Relaxed structures from a DFT study of Cl substituting for Ti at the coincidence interface of C54 TiSi2(001) with Si-terminated 3C-SiC(111)

They can include metastable forms and reference structures, such as a clean host or a free molecule. Learned potentials proposed many of the starting structures, and made any amorphous part.

A periodic cell (ClSi64Ti31), relaxed in r2SCAN:
96
Lattice="9.5577 0 0 4.7789 8.228 8.5215 4.7789 -8.228 8.5215" pbc="T T T"
Ti 1.233 -1.815 2.097
Ti 6.004 -1.822 2.099
Si 3.62 -0.5 2.098
Si 8.399 -0.292 2.096
Si 1.24 0.958 2.104
Si 5.998 0.959 2.095
Ti 2.414 -3.93 4.242
Ti 7.252 -3.897 4.168
Si 4.826 -2.575 4.244
Si 2.428 -1.122 4.243
Si 7.204 -1.101 4.249
Ti 4.824 0.204 4.219
Ti 9.6 0.218 4.242
Si 2.434 1.543 4.218
Si 7.199 1.553 4.218
Si 4.81 2.989 4.224
Si 9.588 2.989 4.216
Si 9.626 -2.623 4.254
Si 3.612 0.923 6.337
Ti 5.987 2.242 6.343
Ti 10.757 2.23 6.311
Si 8.395 3.586 6.347
Si 10.779 5.011 6.346
Ti 6.026 -5.985 6.374
Ti 10.815 -6.001 6.41
Si 8.398 -4.662 6.371
Si 3.623 -4.643 6.373
Si 6.027 -3.204 6.354
Si 10.793 -3.218 6.378
Ti 3.616 -1.866 6.364
Ti 8.393 -1.87 6.357
Si 5.99 -0.529 6.361
Si 10.778 -0.545 6.352
Si 8.373 0.915 6.352
Si 3.614 3.563 6.357
Si 5.99 5.024 6.369
Si 7.204 2.907 8.444
Si 11.941 2.878 8.408
Ti 7.192 -8.024 8.503
Ti 11.972 -8.008 8.478
Si 4.815 -6.674 8.5
Si 9.58 -6.685 8.502
Si 7.202 -5.241 8.499
Si 11.984 -5.237 8.505
Ti 4.817 -3.908 8.488
Ti 9.591 -3.908 8.504
Si 7.205 -2.583 8.491
Si 11.983 -2.575 8.5
Si 4.802 -1.129 8.502
Si 9.584 -1.144 8.496
Ti 7.182 0.198 8.494
Ti 11.966 0.183 8.464
Si 4.756 1.51 8.473
Si 9.587 1.503 8.476
Ti 9.601 4.296 8.482
Si 11.948 5.605 8.465
Si 7.195 5.655 8.478
Si 4.811 7.126 8.471
Si 9.588 7.107 8.479
Ti 14.323 4.333 8.553
Si 6.306 3.748 10.527
Ti 8.397 -5.961 10.621
Ti 13.176 -5.927 10.62
Si 6.007 -4.618 10.619
Si 10.788 -4.618 10.625
Si 8.397 -3.184 10.623
Si 13.176 -3.151 10.622
Ti 6.011 -1.869 10.617
Ti 10.784 -1.865 10.623
Si 8.398 -0.522 10.62
Si 13.177 -0.491 10.62
Si 5.999 0.876 10.631
Si 10.801 0.894 10.611
Ti 8.395 2.225 10.621
Cl 13.209 3.27 10.613
Si 8.41 5.14 10.626
Si 13.177 5.573 10.622
Si 10.519 3.712 10.701
Ti 7.204 -3.908 12.743
Si 14.37 -2.574 12.743
Si 7.209 -1.142 12.746
Si 11.992 -1.123 12.74
Ti 9.614 0.199 12.748
Ti 11.978 -3.906 12.757
Si 9.592 -2.582 12.75
Ti 14.387 0.187 12.778
Si 7.203 1.508 12.764
Si 12.039 1.524 12.761
Si 9.587 2.911 12.793
Si 14.4 2.893 12.852
Ti 8.401 -1.871 14.883
Ti 13.178 -1.866 14.875
Si 10.804 -0.529 14.879
Si 15.574 -0.546 14.889
Si 8.422 0.915 14.89
Si 13.181 0.923 14.903

A periodic cell (C28ClSi70Ti20), relaxed in r2SCAN with the first 23 atoms held:
119
Lattice="7.1153 4.1324 0 -7.1577 4.1324 0 -0.29 -1.2874 25.1803" pbc="T T T"
Si -1.06 2.913 21.237
Si 0.956 5.28 21.221
Si -0.024 -0.039 21.256
Si 2.013 2.316 21.264
Si -4.133 3.515 21.3
Si 4.022 4.667 21.301
Si -2.12 5.855 21.264
C 3.356 1.147 21.791
C 0.277 1.771 21.862
C -2.76 2.281 21.937
C -5.852 2.922 21.937
C 5.426 3.492 21.93
C 2.333 4.121 21.936
C -0.731 4.649 21.858
Ti -1.344 1.059 23.666
Si -1.376 4.418 23.725
Si 1.046 -0.406 23.824
Si 0.933 2.021 23.757
Si 5.71 2.688 23.832
Si -3.173 2.805 23.844
Si 2.775 3.618 23.831
Ti 0.907 5.341 23.764
Ti 3.352 1.139 23.972
Ti 0.108 4.548 0.598
Si 0.15 1.802 0.744
Si -2.276 3.049 0.726
Ti -4.565 4.512 0.716
Ti 4.779 4.558 0.71
Si 2.52 6.015 0.727
Si 0.047 7.282 0.774
Si 2.43 3.117 0.868
Si -2.232 5.966 0.863
Si 0.117 3.173 2.817
Si 0.179 5.928 2.814
Ti 0.172 0.426 2.871
Si -2.167 1.796 2.867
Si 2.563 1.778 2.875
Si -4.654 3.168 2.878
Si 4.891 3.194 2.876
Ti -2.228 4.52 2.865
Ti 2.522 4.58 2.87
Ti -1.011 6.664 4.947
Si -1.021 1.143 4.967
Ti -3.378 2.533 4.979
Ti 1.373 2.533 4.96
Si -5.736 3.936 4.976
Si -0.969 3.928 4.959
Si 3.769 3.92 4.983
Si -3.402 5.284 4.983
Si 1.329 5.27 4.966
Si 6.2 3.955 7.047
Si -0.989 5.284 7.048
Si 1.402 1.151 7.105
Ti -0.947 2.547 7.07
Ti 3.806 2.539 7.113
Si 1.429 3.941 7.057
Si -3.326 3.953 7.091
Si 3.762 5.283 7.093
Ti 1.406 6.674 7.061
Si -2.122 3.278 9.137
Si 0.176 7.459 9.104
Si 0.259 1.792 9.24
Si 2.526 3.266 9.184
Ti 4.951 4.572 9.2
Ti 0.262 4.699 9.172
Si -1.984 6.045 9.213
Si 2.66 6.076 9.194
Ti -4.479 4.672 9.273
Si -2.304 2.012 11.214
Si 0.117 3.159 11.228
Si 4.309 2.816 11.291
Ti -2.095 4.574 11.303
Ti 2.686 4.66 11.309
Si 2.121 1.861 11.44
Si -4.332 3.198 11.429
Si 0.29 5.527 11.51
Cl -0.165 -0.126 11.9
Si -1.127 2.904 13.737
Si 3.995 4.647 13.68
Si -2.137 5.773 13.724
Si 1.99 2.182 13.77
Si -4.167 3.452 13.778
Si 0.891 5.235 13.791
Si -0.084 -0.104 13.976
C 2.277 4.018 14.315
C 0.245 1.687 14.379
C -2.8 2.271 14.393
C -5.864 2.861 14.442
C 5.329 3.436 14.39
C -0.769 4.632 14.442
C -3.817 5.203 14.447
Si 2.296 4.046 16.24
Si 0.265 1.705 16.283
Si -2.788 2.282 16.268
Si -5.848 2.866 16.311
Si 5.337 3.454 16.277
Si -0.773 4.643 16.303
Si -3.818 5.226 16.299
C 1.634 0.516 16.902
C -1.429 1.098 16.884
C -4.482 1.679 16.884
C 3.652 2.878 16.891
C 0.602 3.47 16.886
C -2.464 4.049 16.914
C -0.439 6.421 16.9
Si 1.651 0.532 18.783
Si -1.418 1.114 18.767
Si -4.463 1.7 18.77
Si 3.671 2.89 18.774
Si 0.609 3.474 18.763
Si -2.459 4.068 18.783
Si -0.43 6.44 18.769
C -0.047 -0.052 19.384
C 1.969 2.318 19.38
C -1.097 2.885 19.37
C -4.151 3.46 19.399
C 4.013 4.654 19.408
C 0.946 5.255 19.371
C -2.111 5.852 19.379

A periodic cell (C28Si70Ti21), relaxed in r2SCAN with the first 23 atoms held:
119
Lattice="7.1153 4.1324 0 -7.1577 4.1324 0 -0.29 -1.2874 25.1803" pbc="T T T"
Si -1.06 2.913 21.237
Si 0.956 5.28 21.221
Si -0.024 -0.039 21.256
Si 2.013 2.316 21.264
Si -4.133 3.515 21.3
Si 4.022 4.667 21.301
Si -2.12 5.855 21.264
C 3.356 1.147 21.791
C 0.277 1.771 21.862
C -2.76 2.281 21.937
C -5.852 2.922 21.937
C 5.426 3.492 21.93
C 2.333 4.121 21.936
C -0.731 4.649 21.858
Ti -1.344 1.059 23.666
Si -1.376 4.418 23.725
Si 1.046 -0.406 23.824
Si 0.933 2.021 23.757
Si 5.71 2.688 23.832
Si -3.173 2.805 23.844
Si 2.775 3.618 23.831
Ti 0.907 5.341 23.764
Ti 3.352 1.139 23.972
Ti 0.029 4.44 0.613
Si -2.35 2.955 0.728
Ti -4.633 4.421 0.734
Ti 4.717 4.463 0.728
Si 0.095 1.705 0.767
Si 2.449 5.917 0.754
Si -0.015 7.179 0.788
Si 2.367 3.022 0.882
Si -2.296 5.871 0.887
Si 0.001 3.041 2.842
Ti 0.057 0.296 2.902
Si -2.278 1.675 2.9
Si 2.448 1.66 2.91
Si -4.768 3.046 2.901
Si 4.776 3.07 2.91
Ti -2.341 4.394 2.893
Ti 2.411 4.457 2.906
Si 0.069 5.801 2.852
Si -1.187 0.912 5.005
Ti -3.546 2.309 5.017
Ti 1.2 2.32 5.007
Si -5.907 3.708 5.019
Si -1.134 3.72 5.007
Si 3.602 3.696 5.034
Si 1.153 5.037 5.017
Si -3.578 5.061 5.023
Ti -1.18 6.436 4.999
Si 1.185 0.905 7.123
Ti -1.188 2.309 7.098
Si -3.529 3.697 7.145
Si 5.981 3.697 7.106
Si -1.201 5.028 7.133
Si 3.529 5.024 7.144
Ti 1.209 6.419 7.126
Ti 3.577 2.295 7.175
Si 1.222 3.703 7.159
Si 0.022 1.612 9.172
Si -2.444 2.889 9.238
Si -0.061 7.028 9.162
Si 2.321 2.967 9.34
Ti -4.776 4.334 9.278
Ti -0.027 4.32 9.336
Ti 4.739 4.278 9.266
Si -2.364 5.67 9.287
Si 2.402 5.684 9.328
Ti -0.076 0.149 11.189
Si -2.446 1.511 11.371
Si 2.055 1.65 11.421
Si -0.227 2.786 11.423
Si 4.633 2.751 11.394
Ti -2.373 4.271 11.374
Si 0.279 5.88 11.428
Si -4.663 3.023 11.456
Ti 2.401 4.258 11.642
Si 0.02 0.025 13.712
Si 4.123 4.761 13.694
Si -2.11 5.927 13.742
Si 2.02 2.321 13.758
Si -0.987 3.004 13.76
Si -4.123 3.527 13.778
Si 0.933 5.38 13.752
C 2.354 4.158 14.241
C 0.334 1.801 14.413
C -2.709 2.389 14.362
C -5.8 2.961 14.432
C 5.415 3.549 14.373
C -0.728 4.764 14.397
C -3.779 5.311 14.391
Si 5.406 3.542 16.25
Si 2.347 4.137 16.207
Si 0.323 1.775 16.272
Si -2.731 2.363 16.255
Si -5.806 2.95 16.283
Si -0.727 4.739 16.276
Si -3.783 5.309 16.274
C 1.683 0.587 16.897
C -1.38 1.176 16.875
C -4.432 1.756 16.864
C 3.698 2.956 16.859
C 0.649 3.556 16.86
C -2.421 4.13 16.887
C -0.392 6.499 16.89
Si 0.638 3.526 18.747
Si 1.68 0.574 18.776
Si -1.39 1.159 18.758
Si -4.434 1.743 18.758
Si 3.696 2.936 18.756
Si -2.433 4.115 18.768
Si -0.403 6.487 18.761
C -0.023 -0.013 19.381
C 1.991 2.359 19.372
C -1.073 2.927 19.36
C -4.125 3.498 19.393
C 4.036 4.691 19.402
C 0.971 5.296 19.367
C -2.089 5.892 19.371

A periodic cell (C28ClSi70Ti20), relaxed in r2SCAN with the first 23 atoms held:
119
Lattice="7.1153 4.1324 0 -7.1577 4.1324 0 -0.29 -1.2874 25.1803" pbc="T T T"
Si -1.06 2.913 21.237
Si 0.956 5.28 21.221
Si -0.024 -0.039 21.256
Si 2.013 2.316 21.264
Si -4.133 3.515 21.3
Si 4.022 4.667 21.301
Si -2.12 5.855 21.264
C 3.356 1.147 21.791
C 0.277 1.771 21.862
C -2.76 2.281 21.937
C -5.852 2.922 21.937
C 5.426 3.492 21.93
C 2.333 4.121 21.936
C -0.731 4.649 21.858
Ti -1.344 1.059 23.666
Si -1.376 4.418 23.725
Si 1.046 -0.406 23.824
Si 0.933 2.021 23.757
Si 5.71 2.688 23.832
Si -3.173 2.805 23.844
Si 2.775 3.618 23.831
Ti 0.907 5.341 23.764
Ti 3.352 1.139 23.972
Ti 0.062 4.508 0.605
Si -2.32 3.013 0.727
Ti -4.606 4.484 0.73
Ti 4.742 4.527 0.718
Si 2.477 5.979 0.742
Si 0.117 1.768 0.758
Si 0.008 7.25 0.782
Si 2.389 3.088 0.875
Si -2.271 5.938 0.875
Si 0.016 3.13 2.829
Si 0.076 5.889 2.839
Ti 0.071 0.38 2.891
Si 2.461 1.744 2.898
Si -2.263 1.759 2.888
Si -4.748 3.127 2.89
Si 4.784 3.156 2.89
Ti -2.33 4.479 2.874
Ti 2.413 4.545 2.892
Si -1.143 1.072 4.985
Ti -3.496 2.477 5.005
Ti 1.246 2.477 4.987
Si -5.854 3.839 5.005
Si -1.085 3.882 4.968
Si 3.642 3.862 4.995
Si -3.542 5.199 5.008
Si 1.195 5.217 5.022
Ti -1.145 6.599 4.978
Si 1.21 1.043 7.084
Ti -1.184 2.494 7.064
Ti 3.599 2.48 7.115
Si 1.26 3.885 7.117
Si 5.999 3.868 7.092
Si -1.204 5.205 7.094
Si 3.581 5.21 7.116
Si -3.498 3.872 7.156
Ti 1.2 6.61 7.194
Si 0.14 2.018 9.022
Ti 4.816 4.54 9.208
Si -2.343 5.852 9.16
Si 2.445 3.134 9.327
Si -2.29 3.219 9.335
Ti -4.795 4.523 9.296
Ti 0.096 4.603 9.267
Si 2.526 5.904 9.273
Si -0.181 7.197 9.306
Si 0.129 0.736 10.923
Si -2.521 1.681 11.333
Si 2.161 1.88 11.427
Si -0.037 3.171 11.397
Si -4.376 3.147 11.47
Ti 2.325 4.457 11.503
Si 0.564 6.192 11.512
Ti 5.492 3.464 11.791
Cl -2.251 5.272 11.951
Si 0.02 -0.092 13.704
Si 2.067 2.24 13.75
Si -0.967 2.883 13.689
Si 4.064 4.688 13.678
Si -4.133 3.463 13.794
Si 0.944 5.283 13.765
Si -2.089 5.75 14.007
C -2.706 2.312 14.346
C 5.403 3.437 14.31
C 2.348 4.066 14.298
C 0.346 1.678 14.355
C -5.808 2.886 14.435
C -0.696 4.631 14.444
C -3.783 5.218 14.475
Si 0.326 1.698 16.249
Si -2.733 2.305 16.243
Si 5.407 3.482 16.243
Si 2.347 4.077 16.228
Si -5.809 2.892 16.29
Si -0.707 4.645 16.31
Si -3.792 5.24 16.328
C 1.672 0.526 16.913
C -1.38 1.114 16.854
C -4.433 1.703 16.864
C 3.707 2.902 16.867
C 0.658 3.472 16.871
C -2.416 4.064 16.904
C -0.395 6.435 16.883
Si 1.675 0.539 18.788
Si -1.39 1.122 18.754
Si -4.434 1.712 18.76
Si 3.702 2.905 18.766
Si 0.641 3.478 18.755
Si -2.431 4.075 18.781
Si -0.404 6.45 18.763
C -0.026 -0.045 19.378
C 1.997 2.326 19.373
C -1.071 2.89 19.359
C -4.127 3.468 19.395
C 4.037 4.665 19.399
C 0.97 5.262 19.36
C -2.088 5.86 19.371

A periodic cell (C28ClSi70Ti20), relaxed in r2SCAN with the first 23 atoms held:
119
Lattice="7.1153 4.1324 0 -7.1577 4.1324 0 -0.29 -1.2874 25.1803" pbc="T T T"
Si -1.06 2.913 21.237
Si 0.956 5.28 21.221
Si -0.024 -0.039 21.256
Si 2.013 2.316 21.264
Si -4.133 3.515 21.3
Si 4.022 4.667 21.301
Si -2.12 5.855 21.264
C 3.356 1.147 21.791
C 0.277 1.771 21.862
C -2.76 2.281 21.937
C -5.852 2.922 21.937
C 5.426 3.492 21.93
C 2.333 4.121 21.936
C -0.731 4.649 21.858
Ti -1.344 1.059 23.666
Si -1.376 4.418 23.725
Si 1.046 -0.406 23.824
Si 0.933 2.021 23.757
Si 5.71 2.688 23.832
Si -3.173 2.805 23.844
Si 2.775 3.618 23.831
Ti 0.907 5.341 23.764
Ti 3.352 1.139 23.972
Ti 0.072 4.495 0.613
Si -2.313 3.011 0.732
Ti -4.6 4.466 0.733
Ti 4.751 4.509 0.727
Si 2.491 5.965 0.747
Si 0.124 1.754 0.761
Si 0.012 7.225 0.783
Si 2.401 3.068 0.889
Si -2.261 5.914 0.883
Si 0.073 3.105 2.842
Ti 0.134 0.352 2.882
Si -2.238 1.743 2.876
Si 2.511 1.716 2.918
Si -4.711 3.096 2.903
Si 4.839 3.131 2.904
Ti -2.28 4.462 2.908
Ti 2.459 4.521 2.907
Si 0.139 5.87 2.857
Si -1.107 1.047 4.925
Ti -3.459 2.422 5.02
Ti 1.294 2.408 5.031
Si -5.813 3.782 5.032
Si -1.038 3.818 4.985
Si 3.681 3.798 5.015
Ti -1.104 6.541 5.002
Si -3.492 5.157 5.065
Si 1.263 5.171 5.064
Si 6.118 3.948 6.959
Ti -1.022 2.414 7.064
Si 1.369 3.803 7.147
Si -1.012 5.131 7.103
Si 3.811 5.129 7.096
Si 1.264 0.951 7.173
Ti 3.723 2.439 7.214
Si -3.451 3.778 7.173
Ti 1.293 6.537 7.284
Si -2.249 5.304 9.14
Si 0.225 1.806 9.169
Si -2.272 2.777 9.192
Si 2.726 5.397 9.227
Ti 0.121 4.371 9.297
Si 2.285 2.958 9.424
Cl 5.241 3.43 9.363
Ti -4.659 4.506 9.419
Si 0.757 6.813 9.847
Si 0.336 0.604 11.259
Si -2.546 1.56 11.277
Ti -2.289 4.221 11.329
Si 3.125 1.966 11.473
Si 0.06 3.051 11.486
Si -4.455 2.933 11.551
Si -0.087 5.541 11.614
Ti 2.319 4.388 11.71
Ti 5.357 3.354 11.848
Si 0.013 -0.029 13.727
Si 2.017 2.312 13.681
Si -1.051 2.962 13.723
Si 4.042 4.738 13.729
Si -4.155 3.494 13.794
Si 0.9 5.334 13.813
Si -2.141 5.752 13.752
C 0.305 1.743 14.337
C 5.384 3.473 14.273
C 2.313 4.12 14.288
C -2.746 2.342 14.384
C -5.845 2.93 14.442
C -3.834 5.263 14.428
C -0.742 4.681 14.459
Si 0.302 1.733 16.243
Si 5.385 3.492 16.208
Si 2.318 4.101 16.223
Si -2.761 2.325 16.265
Si -5.84 2.923 16.299
Si -0.75 4.684 16.306
Si -3.815 5.274 16.287
C -1.4 1.129 16.846
C 3.685 2.927 16.847
C 1.652 0.558 16.902
C -4.464 1.726 16.869
C 0.629 3.503 16.866
C -2.45 4.093 16.901
C -0.423 6.463 16.886
Si -1.402 1.132 18.747
Si 1.663 0.557 18.78
Si -4.452 1.725 18.761
Si 3.69 2.919 18.753
Si 0.625 3.495 18.75
Si -2.449 4.092 18.776
Si -0.421 6.468 18.761
C -0.036 -0.032 19.38
C 1.986 2.341 19.371
C -1.086 2.903 19.356
C -4.141 3.481 19.395
C 4.025 4.676 19.396
C 0.955 5.275 19.363
C -2.102 5.873 19.371

A periodic cell (C28ClSi70Ti20), relaxed in r2SCAN with the first 23 atoms held:
119
Lattice="7.1153 4.1324 0 -7.1577 4.1324 0 -0.29 -1.2874 25.1803" pbc="T T T"
Si -1.06 2.913 21.237
Si 0.956 5.28 21.221
Si -0.024 -0.039 21.256
Si 2.013 2.316 21.264
Si -4.133 3.515 21.3
Si 4.022 4.667 21.301
Si -2.12 5.855 21.264
C 3.356 1.147 21.791
C 0.277 1.771 21.862
C -2.76 2.281 21.937
C -5.852 2.922 21.937
C 5.426 3.492 21.93
C 2.333 4.121 21.936
C -0.731 4.649 21.858
Ti -1.344 1.059 23.666
Si -1.376 4.418 23.725
Si 1.046 -0.406 23.824
Si 0.933 2.021 23.757
Si 5.71 2.688 23.832
Si -3.173 2.805 23.844
Si 2.775 3.618 23.831
Ti 0.907 5.341 23.764
Ti 3.352 1.139 23.972
Ti 0.004 4.468 0.601
Si -2.375 2.98 0.723
Ti -4.654 4.453 0.73
Ti 4.694 4.495 0.715
Si 2.422 5.943 0.748
Si 0.067 1.739 0.762
Si -0.039 7.22 0.776
Si 2.342 3.057 0.867
Si -2.319 5.907 0.883
Si -0.12 3.099 2.82
Si -0.064 5.853 2.835
Ti -0.061 0.347 2.888
Si -2.399 1.721 2.89
Si 2.331 1.711 2.888
Si -4.893 3.094 2.882
Si 4.655 3.124 2.892
Ti -2.464 4.443 2.88
Ti 2.286 4.508 2.886
Si -1.317 1.005 4.985
Ti -3.673 2.415 4.993
Ti 1.07 2.403 4.957
Si -6.017 3.803 5.011
Si -1.265 3.809 4.989
Si 3.465 3.792 5.006
Si -3.727 5.144 5.006
Si 1.029 5.164 4.987
Ti -1.313 6.522 4.985
Si 0.952 3.821 7.048
Si 0.963 1.033 7.113
Ti -1.4 2.404 7.081
Ti 3.376 2.415 7.136
Si -3.758 3.798 7.147
Si 5.77 3.807 7.089
Si -1.431 5.147 7.14
Si 3.3 5.16 7.092
Ti 0.948 6.556 7.151
Si 1.937 3.049 9.088
Si -0.255 1.658 9.19
Si -2.633 3.023 9.213
Ti 4.429 4.373 9.202
Si 2.121 5.723 9.241
Si -0.323 7.353 9.245
Ti -0.234 4.47 9.299
Si -2.575 5.783 9.27
Ti -4.968 4.484 9.358
Si -2.18 1.574 11.339
Si -4.397 2.76 11.327
Cl 3.265 3.645 11.293
Ti 5.514 2.841 11.382
Si -0.228 2.953 11.424
Ti -2.467 4.37 11.365
Si 1.904 1.764 11.478
Si -6.52 3.847 11.457
Si 0.515 5.489 11.537
Si 4.212 4.753 13.703
Si -1.995 5.759 13.723
Si 0.152 -0.059 13.769
Si 2.134 2.24 13.791
Si -0.905 2.949 13.802
Si -3.985 3.5 13.755
Si 1.053 5.248 13.787
C 5.523 3.478 14.273
C 2.479 4.075 14.29
C 0.414 1.71 14.408
C -2.616 2.341 14.402
C -5.683 2.88 14.408
C -0.615 4.673 14.472
C -3.685 5.242 14.456
Si 5.478 3.48 16.221
Si 2.429 4.076 16.224
Si 0.386 1.711 16.284
Si -2.668 2.316 16.281
Si -5.727 2.894 16.282
Si -0.653 4.67 16.311
Si -3.709 5.25 16.306
C 1.744 0.532 16.908
C -1.321 1.114 16.871
C -4.37 1.705 16.878
C 3.781 2.905 16.866
C 0.721 3.49 16.876
C -2.355 4.077 16.92
C -0.325 6.451 16.881
Si 1.717 0.542 18.784
Si -1.354 1.122 18.76
Si -4.399 1.714 18.766
Si 3.744 2.907 18.761
Si 0.68 3.486 18.755
Si -2.394 4.083 18.785
Si -0.365 6.46 18.76
C 0.009 -0.041 19.383
C 2.031 2.33 19.373
C -1.039 2.894 19.363
C -4.093 3.47 19.401
C 4.069 4.666 19.405
C 1.002 5.267 19.366
C -2.052 5.865 19.376

A periodic cell (C28ClSi70Ti20), relaxed in r2SCAN with the first 23 atoms held:
119
Lattice="7.1153 4.1324 0 -7.1577 4.1324 0 -0.29 -1.2874 25.1803" pbc="T T T"
Si -1.06 2.913 21.237
Si 0.956 5.28 21.221
Si -0.024 -0.039 21.256
Si 2.013 2.316 21.264
Si -4.133 3.515 21.3
Si 4.022 4.667 21.301
Si -2.12 5.855 21.264
C 3.356 1.147 21.791
C 0.277 1.771 21.862
C -2.76 2.281 21.937
C -5.852 2.922 21.937
C 5.426 3.492 21.93
C 2.333 4.121 21.936
C -0.731 4.649 21.858
Ti -1.344 1.059 23.666
Si -1.376 4.418 23.725
Si 1.046 -0.406 23.824
Si 0.933 2.021 23.757
Si 5.71 2.688 23.832
Si -3.173 2.805 23.844
Si 2.775 3.618 23.831
Ti 0.907 5.341 23.764
Ti 3.352 1.139 23.972
Ti 0.038 4.479 0.599
Si -2.338 2.982 0.718
Ti -4.623 4.453 0.726
Ti 4.721 4.496 0.718
Si 2.455 5.949 0.747
Si 0.098 1.723 0.75
Si -0.01 7.219 0.78
Si 2.369 3.06 0.869
Si -2.286 5.915 0.872
Si -0.002 3.088 2.794
Si 0.052 5.853 2.843
Ti 0.041 0.339 2.893
Si -2.313 1.722 2.884
Si 2.435 1.707 2.886
Si -4.792 3.089 2.898
Si 4.748 3.114 2.902
Ti -2.374 4.444 2.853
Ti 2.385 4.505 2.888
Si -1.116 3.782 4.899
Si -1.198 1.016 4.962
Ti -3.555 2.421 5.021
Ti 1.195 2.394 4.957
Si -5.899 3.799 5.04
Si 3.566 3.78 5.023
Si -3.595 5.147 5.016
Si 1.136 5.124 5.027
Ti -1.183 6.531 4.991
Ti -1.251 2.418 7.034
Si -1.386 5.005 6.97
Si 1.107 1.027 7.129
Si 1.118 3.73 7.087
Si 5.901 3.856 7.062
Si 3.408 5.136 7.11
Ti 3.552 2.409 7.205
Si -3.597 3.814 7.194
Ti 1.083 6.545 7.223
Cl -0.192 5.467 8.996
Si -0.004 2.041 9.205
Ti 4.672 4.525 9.172
Si -0.117 -0.325 9.312
Si -2.401 3.067 9.262
Si 2.592 5.949 9.326
Si 2.241 3.134 9.405
Ti -4.807 4.489 9.395
Si -2.642 6.137 9.551
Si -2.394 1.645 11.349
Si 0.025 3.243 11.319
Si 0.717 0.052 11.47
Si 2.851 1.915 11.473
Ti -2.285 4.4 11.47
Si -4.444 2.934 11.552
Si 0.182 5.632 11.581
Ti 5.367 3.273 11.744
Ti 2.4 4.433 11.674
Si 2.07 2.291 13.732
Si -1.01 2.96 13.715
Si 4.11 4.743 13.719
Si 0.085 -0.035 13.778
Si -4.059 3.509 13.814
Si 0.959 5.333 13.837
Si -2.079 5.759 13.766
C 0.348 1.748 14.344
C 5.449 3.482 14.268
C 2.375 4.11 14.284
C -2.688 2.334 14.415
C -5.764 2.93 14.466
C -0.685 4.676 14.473
C -3.771 5.274 14.466
Si 5.426 3.495 16.22
Si 2.364 4.099 16.23
Si 0.338 1.736 16.254
Si -2.719 2.322 16.282
Si -5.788 2.92 16.315
Si -0.709 4.678 16.315
Si -3.772 5.274 16.312
C 1.688 0.559 16.914
C -1.361 1.127 16.86
C -4.423 1.72 16.884
C 3.727 2.93 16.86
C 0.67 3.502 16.873
C -2.411 4.09 16.915
C -0.383 6.462 16.889
Si 1.684 0.557 18.788
Si -1.378 1.131 18.756
Si -4.429 1.722 18.77
Si 3.714 2.921 18.762
Si 0.649 3.494 18.756
Si -2.427 4.091 18.784
Si -0.399 6.467 18.765
C -0.017 -0.033 19.384
C 2.006 2.342 19.374
C -1.066 2.902 19.36
C -4.122 3.48 19.399
C 4.046 4.676 19.403
C 0.974 5.274 19.365
C -2.082 5.873 19.375

A periodic cell (C28ClSi70Ti20), relaxed in r2SCAN with the first 23 atoms held:
119
Lattice="7.1153 4.1324 0 -7.1577 4.1324 0 -0.29 -1.2874 25.1803" pbc="T T T"
Si -1.06 2.913 21.237
Si 0.956 5.28 21.221
Si -0.024 -0.039 21.256
Si 2.013 2.316 21.264
Si -4.133 3.515 21.3
Si 4.022 4.667 21.301
Si -2.12 5.855 21.264
C 3.356 1.147 21.791
C 0.277 1.771 21.862
C -2.76 2.281 21.937
C -5.852 2.922 21.937
C 5.426 3.492 21.93
C 2.333 4.121 21.936
C -0.731 4.649 21.858
Ti -1.344 1.059 23.666
Si -1.376 4.418 23.725
Si 1.046 -0.406 23.824
Si 0.933 2.021 23.757
Si 5.71 2.688 23.832
Si -3.173 2.805 23.844
Si 2.775 3.618 23.831
Ti 0.907 5.341 23.764
Ti 3.352 1.139 23.972
Ti 0.024 4.476 0.607
Si -2.358 2.987 0.727
Ti -4.64 4.457 0.735
Ti 4.711 4.5 0.72
Si 0.082 1.742 0.764
Si 2.441 5.951 0.75
Si -0.025 7.222 0.782
Si 2.358 3.061 0.875
Si -2.303 5.91 0.882
Si -0.063 3.098 2.827
Si -0.004 5.857 2.846
Ti -0.013 0.348 2.895
Si -2.352 1.729 2.894
Si 2.374 1.715 2.902
Si -4.839 3.096 2.894
Si 4.703 3.124 2.894
Ti -2.414 4.449 2.884
Ti 2.334 4.512 2.898
Si -1.257 1.011 4.99
Ti -3.615 2.413 5.014
Ti 1.132 2.417 4.992
Si -5.965 3.808 5.021
Si -1.204 3.802 4.974
Si 3.534 3.801 5.013
Si -3.648 5.16 5.01
Si 1.089 5.153 5.011
Ti -1.25 6.542 4.983
Si 1.034 1.009 7.124
Ti -1.304 2.412 7.076
Ti 3.44 2.426 7.137
Si -3.68 3.819 7.147
Si 1.071 3.802 7.127
Si 5.871 3.84 7.106
Si -1.302 5.126 7.063
Si 3.4 5.141 7.126
Ti 1.048 6.548 7.161
Si -2.469 5.702 9.086
Si -0.147 1.687 9.184
Si -2.572 2.999 9.199
Si 2.09 3.056 9.256
Ti -0.188 4.443 9.297
Ti 4.591 4.382 9.28
Si 2.276 5.814 9.273
Si -0.283 7.184 9.25
Ti -4.929 4.446 9.352
Si -2.483 1.733 11.342
Ti -2.535 4.502 11.298
Si 1.731 1.81 11.382
Cl 4.369 2.947 11.361
Si -6.739 3.84 11.421
Si -4.543 2.926 11.475
Si -0.374 3.007 11.479
Ti 2.382 4.424 11.481
Si -0.022 5.563 11.572
Si 2.091 2.238 13.737
Si 4.17 4.749 13.687
Si -1.958 5.734 13.711
Si 0.074 -0.061 13.759
Si -0.926 2.953 13.814
Si -4.045 3.497 13.77
Si 0.99 5.292 13.777
C 2.423 4.083 14.233
C 5.472 3.463 14.281
C 0.387 1.705 14.394
C -2.651 2.345 14.39
C -5.744 2.9 14.42
C -3.708 5.257 14.401
C -0.625 4.661 14.509
Si 5.449 3.484 16.212
Si 2.393 4.082 16.209
Si 0.368 1.713 16.276
Si -2.692 2.32 16.27
Si -5.765 2.901 16.286
Si -0.671 4.674 16.33
Si -3.733 5.263 16.274
C 3.749 2.913 16.848
C 1.727 0.538 16.899
C -1.342 1.12 16.864
C -4.398 1.708 16.863
C 0.703 3.488 16.879
C -2.383 4.085 16.909
C -0.353 6.457 16.892
Si 1.707 0.546 18.78
Si -1.366 1.127 18.754
Si -4.414 1.715 18.76
Si 3.726 2.91 18.753
Si 0.669 3.486 18.757
Si -2.412 4.087 18.779
Si -0.38 6.465 18.763
C -0.001 -0.036 19.382
C 2.021 2.331 19.374
C -1.052 2.899 19.359
C -4.106 3.471 19.397
C 4.056 4.668 19.399
C 0.99 5.269 19.365
C -2.068 5.869 19.373
